Relaxed structures: Cu(001) on TaN-ended Ta2N(10−11) (ε-Fe2N structure)

The metal film is strained to fit the substrate, and the learned potential PET-MAD placed it. DFT then relaxed the substrate's upper half and the film's two nearest planes, with the rest of the film rigid.

The substrate's slab alone (27 N and 54 Ta atoms), relaxed in r2SCAN+rVV10:
81
Lattice="1.9307 4.9132 0 -17.7885 9.8264 0 0 0 27.3022" pbc="T T F"
Ta -0.209 1.63 5.5
Ta -5.495 6.543 5.5
Ta -10.781 11.457 5.5
Ta -2.83 2.124 5.998
Ta -8.116 7.037 5.998
Ta -13.402 11.95 5.998
Ta -5.138 3.947 6.497
Ta -10.424 8.86 6.497
Ta -15.71 13.774 6.497
N -3.08 4.065 6.634
N -15.582 8.978 6.634
N -8.366 8.978 6.634
Ta -0.985 4.128 6.986
Ta -13.488 9.041 6.986
Ta -6.271 9.041 6.986
N 0.511 2.659 7.172
N -11.991 7.572 7.172
N -4.775 7.572 7.172
Ta -10.539 6.01 7.468
Ta -3.323 6.01 7.468
Ta -15.825 10.923 7.468
N -8.396 6.126 7.834
N -1.179 6.125 7.834
N -13.682 11.039 7.834
Ta -0.962 1.324 8.128
Ta -6.248 6.237 8.128
Ta -11.534 11.15 8.128
Ta -3.303 3.172 8.697
Ta -8.588 8.086 8.697
Ta -13.874 12.999 8.697
Ta 0.963 3.393 9.16
Ta -11.539 8.306 9.16
Ta -4.323 8.306 9.16
Ta -8.595 5.267 9.782
Ta -1.378 5.267 9.782
Ta -13.881 10.18 9.782
N -6.457 5.373 10.05
N 0.759 5.373 10.05
N -11.743 10.287 10.05
Ta -4.304 5.483 10.294
Ta -16.807 10.396 10.294
Ta -9.59 10.396 10.294
N -2.835 3.952 10.628
N -15.338 8.865 10.628
N -8.121 8.865 10.628
Ta -1.385 2.418 10.946
Ta -6.67 7.331 10.946
Ta -11.956 12.244 10.946
N 0.745 2.497 11.16
N -11.758 7.41 11.16
N -4.541 7.41 11.16
Ta -4.338 2.643 11.401
Ta -9.624 7.556 11.401
Ta -14.909 12.469 11.401
Ta -6.619 4.457 11.96
Ta 0.598 4.457 11.96
Ta -11.904 9.37 11.96
Ta -2.516 4.742 12.6
Ta -15.019 9.655 12.6
Ta -7.802 9.655 12.6
Ta 0.537 1.649 13.153
Ta -4.749 6.562 13.153
Ta -10.034 11.475 13.153
N -9.832 6.675 13.43
N -2.615 6.675 13.43
N -15.117 11.588 13.43
Ta -2.411 1.763 13.544
Ta -7.697 6.676 13.544
Ta -12.983 11.59 13.544
N -6.144 5.207 14.004
N 1.073 5.207 14.004
N -11.43 10.12 14.004
Ta -4.651 3.686 14.088
Ta -9.937 8.599 14.088
Ta -15.223 13.513 14.088
Ta -0.557 3.9 14.406
Ta -13.06 8.813 14.406
Ta -5.843 8.813 14.406
N -2.599 3.582 14.55
N -15.102 8.495 14.55
N -7.885 8.495 14.55

The strained film alone (64 Cu atoms), relaxed in r2SCAN+rVV10:
64
Lattice="1.9307 4.9132 0 -17.7885 9.8264 0 0 0 27.3022" pbc="T T F"
Cu -0.503 2.127 16.934
Cu -2.847 3.049 16.934
Cu -5.191 3.97 16.934
Cu 0.463 4.584 16.934
Cu -7.535 4.891 16.934
Cu -1.882 5.505 16.934
Cu -9.88 5.812 16.934
Cu -4.226 6.426 16.934
Cu -6.57 7.348 16.934
Cu -8.914 8.269 16.934
Cu -11.259 9.19 16.934
Cu -13.603 10.111 16.934
Cu -15.947 11.033 16.934
Cu -10.293 11.647 16.934
Cu -12.637 12.568 16.934
Cu -14.982 13.489 16.934
Cu -2.157 1.36 18.6
Cu -1.192 3.816 18.6
Cu -3.536 4.738 18.6
Cu -5.88 5.659 18.6
Cu -8.225 6.58 18.6
Cu -2.571 7.194 18.6
Cu -10.569 7.501 18.6
Cu -4.915 8.115 18.6
Cu -12.913 8.422 18.6
Cu -7.259 9.037 18.6
Cu -15.258 9.344 18.6
Cu -9.604 9.958 18.6
Cu -17.602 10.265 18.6
Cu -11.948 10.879 18.6
Cu -14.292 11.8 18.6
Cu -16.636 12.722 18.6
Cu -0.501 2.128 20.331
Cu -2.846 3.049 20.331
Cu -5.19 3.971 20.331
Cu 0.464 4.585 20.331
Cu -7.534 4.892 20.331
Cu -1.88 5.506 20.331
Cu -9.878 5.813 20.331
Cu -4.224 6.427 20.331
Cu -6.569 7.348 20.331
Cu -8.913 8.27 20.331
Cu -11.257 9.191 20.331
Cu -13.601 10.112 20.331
Cu -15.946 11.033 20.331
Cu -10.292 11.647 20.331
Cu -12.636 12.569 20.331
Cu -14.98 13.49 20.331
Cu -2.156 1.36 22.111
Cu -1.191 3.817 22.111
Cu -3.535 4.738 22.111
Cu -5.879 5.659 22.111
Cu -8.223 6.581 22.111
Cu -2.57 7.195 22.111
Cu -10.568 7.502 22.111
Cu -4.914 8.116 22.111
Cu -12.912 8.423 22.111
Cu -7.258 9.037 22.111
Cu -15.256 9.344 22.111
Cu -9.602 9.959 22.111
Cu -17.6 10.265 22.111
Cu -11.947 10.88 22.111
Cu -14.291 11.801 22.111
Cu -16.635 12.722 22.111
